Relaxed structures: In0.125Ga0.875As/In0.5625Al0.3125Ga0.125P on In0.125Ga0.875As(001)

Each layer is strained to the substrate's lattice, and an alloy is one quasirandom cell.

Bulk In0.5625Al0.3125Ga0.125P, strained in its (001) plane (5 Al, 2 Ga, 9 In and 16 P atoms), relaxed in r2SCAN+rVV10:
32
Lattice="8.0681 0 0 0 8.0681 0 0 0 11.3484" pbc="T T T"
In 4.089 0.023 0.738
In 8.006 0.024 0.737
Ga 4.086 4.018 0.739
In 8.014 4.013 0.735
P 2.123 4.02 2.042
P 2.013 0.006 2.155
P 5.941 4.036 2.241
P 6.046 0.004 2.355
In 2.052 2.05 3.6
Ga 6.012 2.052 3.604
In 2.056 6.011 3.603
Al 6.017 6.023 3.609
P 7.968 2.127 4.939
P 7.96 5.94 4.965
P 4.131 2.017 5.055
P 4.149 6.05 5.081
Al 8.017 4.017 6.347
Al 4.084 0.015 6.366
In 8.013 0.015 6.356
Al 4.082 4.018 6.356
P 2.015 4.028 7.565
P 6.049 3.932 7.71
P 2.124 8.067 7.682
P 5.934 0.1 7.828
In 2.055 2.053 9.166
Al 6.019 2.054 9.175
In 2.06 6.009 9.16
In 6.02 6.014 9.166
P 7.961 2.019 10.521
P 4.148 2.13 10.639
P 8.066 6.053 10.611
P 4.051 5.944 10.728

A superlattice of the two layers (6 Al, 24 As, 24 Ga, 18 In and 24 P atoms), relaxed in r2SCAN:
96
Lattice="8.0681 0 0 0 8.0681 0 0 0 34.1456" pbc="T T T"
Ga 8.046 4.06 0.728
In 8.055 8.044 0.688
Ga 4.05 4.061 0.76
Ga 4.051 8.045 0.751
As 6.057 4.134 2.142
As 2.094 0 2.215
As 2.008 4.038 2.151
As 5.975 7.968 2.206
Ga 2.028 2.032 3.599
In 6.045 2.033 3.638
Ga 2.027 6.039 3.599
Ga 6.041 6.036 3.65
As 4.022 6.038 5.041
As 0.013 6.051 5.026
As 0.104 2.016 5.1
As 3.934 2.024 5.114
Ga 0.026 4.048 6.462
Ga 4.016 4.047 6.461
Ga 0.025 8.053 6.463
Ga 4.013 8.051 6.464
As 6.054 0 7.849
As 6.044 4.033 7.832
As 2.032 4.046 7.867
As 2.019 8.056 7.884
Ga 6.041 6.04 9.25
Ga 2.033 2.027 9.258
Ga 6.042 2.027 9.253
Ga 2.032 6.041 9.256
As 0.006 2.091 10.626
As 0.016 5.978 10.604
As 4.035 2.011 10.687
As 4.022 6.054 10.666
Ga 0.03 4.049 12.075
Ga 4.02 4.046 12.072
In 0.033 8.056 12.147
Ga 4.015 8.052 12.094
As 6.055 4.113 13.416
As 2.031 4.032 13.528
As 5.938 7.974 13.552
As 2.145 0.006 13.665
Ga 2.072 2.06 15.019
In 6.022 2.053 14.977
Ga 2.061 6.012 15.002
Ga 6.013 6 14.951
As 8.045 6.045 16.302
As 0.088 2.014 16.416
As 4.064 5.936 16.433
As 3.971 2.124 16.543
Ga 4.054 4.06 17.998
In 8.037 4.063 17.979
In 4.061 8.036 17.981
In 8.033 8.032 17.98
P 2.117 4.079 19.319
P 2.012 8.029 19.428
P 5.941 4.047 19.456
P 6.046 8.062 19.567
In 2.05 2.052 20.807
Ga 6.012 2.052 20.814
Al 6.015 6.025 20.838
In 2.053 6.017 20.917
P 7.966 2.13 22.151
P 7.938 5.942 22.216
P 4.13 2.019 22.266
P 4.168 6.052 22.332
Al 4.085 0.024 23.589
In 8.005 0.027 23.579
Al 4.083 4.011 23.58
Al 8.01 4.011 23.571
P 2.013 4.026 24.78
P 2.12 0.001 24.895
P 6.047 3.927 24.929
P 5.931 0.104 25.047
In 2.051 2.051 26.378
Al 6.019 2.053 26.383
In 2.057 6.011 26.372
In 6.021 6.014 26.373
P 7.955 2.02 27.722
P 4.15 2.127 27.834
P 8.061 6.057 27.825
P 4.052 5.946 27.935
In 4.093 0.03 29.286
In 7.993 0.034 29.291
Ga 4.087 4.009 29.277
In 7.999 4.008 29.285
P 2.122 3.993 30.56
P 2.01 0.038 30.686
P 5.927 4.031 30.791
P 6.039 0.013 30.92
In 2.055 6.009 32.06
Al 6.006 6.019 32.15
In 2.053 2.061 32.164
Ga 6.002 2.062 32.175
P 7.994 5.929 33.432
P 7.966 2.138 33.502
P 4.125 2.024 33.636
P 4.098 6.048 33.568
